Relaxed structures: P-3m1 MgI2(0001) on Fm-3m ZrO2(111)

3 cells of MgI2(0001) on 4 of ZrO2(111), with [01-10] along [10-1]; the film is strained by −0.2% and −0.2% in the plane and +0.3% along its normal. The learned potential PET-MAD placed the film on the substrate, for up to three pairs of terminations. DFT then relaxed up to 6 Å on each side of the interface, with the rest of the substrate held and the rest of the film rigid, and the same atoms of each slab alone.

The interface (18 I, 9 Mg, 56 O and 28 Zr atoms), relaxed in r2SCAN+rVV10:
111
Lattice="7.1852 0 0 -3.5926 6.2226 0 0 0 53.76" pbc="T T F"
O 0.003 2.074 7.255
O 3.596 2.074 7.255
O -1.793 5.186 7.255
O 1.799 5.186 7.255
Zr 1.795 3.103 8.05
Zr 5.387 3.103 8.05
Zr -0.002 6.214 8.05
Zr 3.591 6.214 8.05
O 1.798 1.035 8.79
O 5.391 1.035 8.79
O 0.002 4.146 8.79
O 3.595 4.146 8.79
O -1.796 3.109 10.197
O 1.797 3.109 10.197
O -3.592 6.221 10.197
O 0.001 6.221 10.197
Zr 1.792 1.035 10.943
Zr 5.385 1.035 10.943
Zr -0.005 4.146 10.943
Zr 3.588 4.146 10.943
O 0.001 2.072 11.672
O 3.593 2.072 11.672
O -1.796 5.184 11.672
O 1.797 5.184 11.672
O 1.796 1.037 13.142
O 5.389 1.037 13.142
O 0 4.148 13.142
O 3.593 4.148 13.142
Zr 0 2.074 13.875
Zr 3.593 2.074 13.875
Zr -1.796 5.186 13.875
Zr 1.796 5.186 13.875
O 0 0 14.608
O 3.593 0 14.608
O -1.796 3.111 14.608
O 1.796 3.111 14.608
O 0 2.074 16.075
O 3.593 2.074 16.075
O -1.796 5.186 16.075
O 1.796 5.186 16.075
Zr 0 0 16.808
Zr 3.593 0 16.808
Zr -1.796 3.111 16.808
Zr 1.796 3.111 16.808
O 1.796 1.037 17.542
O 5.389 1.037 17.542
O 0 4.148 17.542
O 3.593 4.148 17.542
O 0 0 19.009
O 3.593 0 19.009
O -1.796 3.111 19.009
O 1.796 3.111 19.009
Zr 1.796 1.037 19.742
Zr 5.389 1.037 19.742
Zr 0 4.148 19.742
Zr 3.593 4.148 19.742
O 0 2.074 20.475
O 3.593 2.074 20.475
O -1.796 5.186 20.475
O 1.796 5.186 20.475
O 1.782 1.046 21.916
O 3.555 4.169 21.95
O 5.406 1.003 21.973
O 0.039 4.15 21.972
Zr 0.01 2.069 22.686
Zr 3.585 2.07 22.692
Zr -1.796 5.194 22.693
Zr 1.803 5.182 22.662
O 3.537 0.031 23.423
O 5.363 3.128 23.356
O 0.065 0.011 23.465
O 1.819 3.051 23.467
O -0.087 2.123 24.834
O 1.775 5.2 24.761
O 3.683 2.072 24.874
O -1.751 5.11 24.876
Zr 5.38 3.116 25.535
Zr 7.163 0.003 25.593
Zr 1.783 3.13 25.595
Zr 0.044 6.198 25.571
O 1.761 1.059 26.265
O 5.419 0.935 26.409
O 0.104 4.173 26.407
O 3.531 4.183 26.351
I 2.22 0.777 29.538
I -1.395 2.868 29.486
I 2.195 4.936 29.515
Mg -0.202 0.779 31.175
Mg 3.408 2.869 31.18
Mg -0.186 4.932 31.186
I 1.001 2.855 32.844
I 4.605 0.793 32.858
I -2.586 4.932 32.855
I 2.204 0.786 36.391
I -1.389 2.86 36.391
I 2.204 4.935 36.391
Mg -0.191 0.786 38.062
Mg 3.401 2.86 38.062
Mg -0.191 4.935 38.062
I 4.599 0.786 39.732
I 1.006 2.86 39.732
I -2.586 4.935 39.732
I 2.2 0.78 43.256
I -1.393 2.854 43.256
I 2.2 4.929 43.256
Mg -0.195 0.78 44.917
Mg 3.398 2.854 44.917
Mg -0.195 4.928 44.917
I 4.597 0.78 46.575
I 1.004 2.854 46.575
I -2.589 4.928 46.575

The strained slab of P-3m1 MgI2(0001) alone (18 I and 9 Mg atoms), relaxed in r2SCAN+rVV10:
27
Lattice="7.1852 0 0 -3.5926 6.2226 0 0 0 30.24" pbc="T T F"
I 2.198 0.784 6.611
I -1.395 2.857 6.611
I 2.202 4.932 6.608
Mg -0.195 0.784 8.269
Mg 3.397 2.859 8.267
Mg -0.194 4.933 8.266
I 4.594 0.782 9.931
I 1.001 2.858 9.929
I -2.588 4.932 9.934
I 2.202 0.784 13.449
I -1.391 2.858 13.449
I 2.202 4.932 13.449
Mg -0.193 0.784 15.12
Mg 3.399 2.858 15.12
Mg -0.193 4.932 15.12
I 4.597 0.784 16.79
I 1.004 2.858 16.79
I -2.588 4.932 16.79
I 2.198 0.778 20.314
I -1.395 2.852 20.314
I 2.198 4.926 20.314
Mg -0.197 0.778 21.975
Mg 3.395 2.852 21.975
Mg -0.197 4.926 21.975
I 4.594 0.778 23.632
I 1.002 2.852 23.632
I -2.591 4.926 23.632
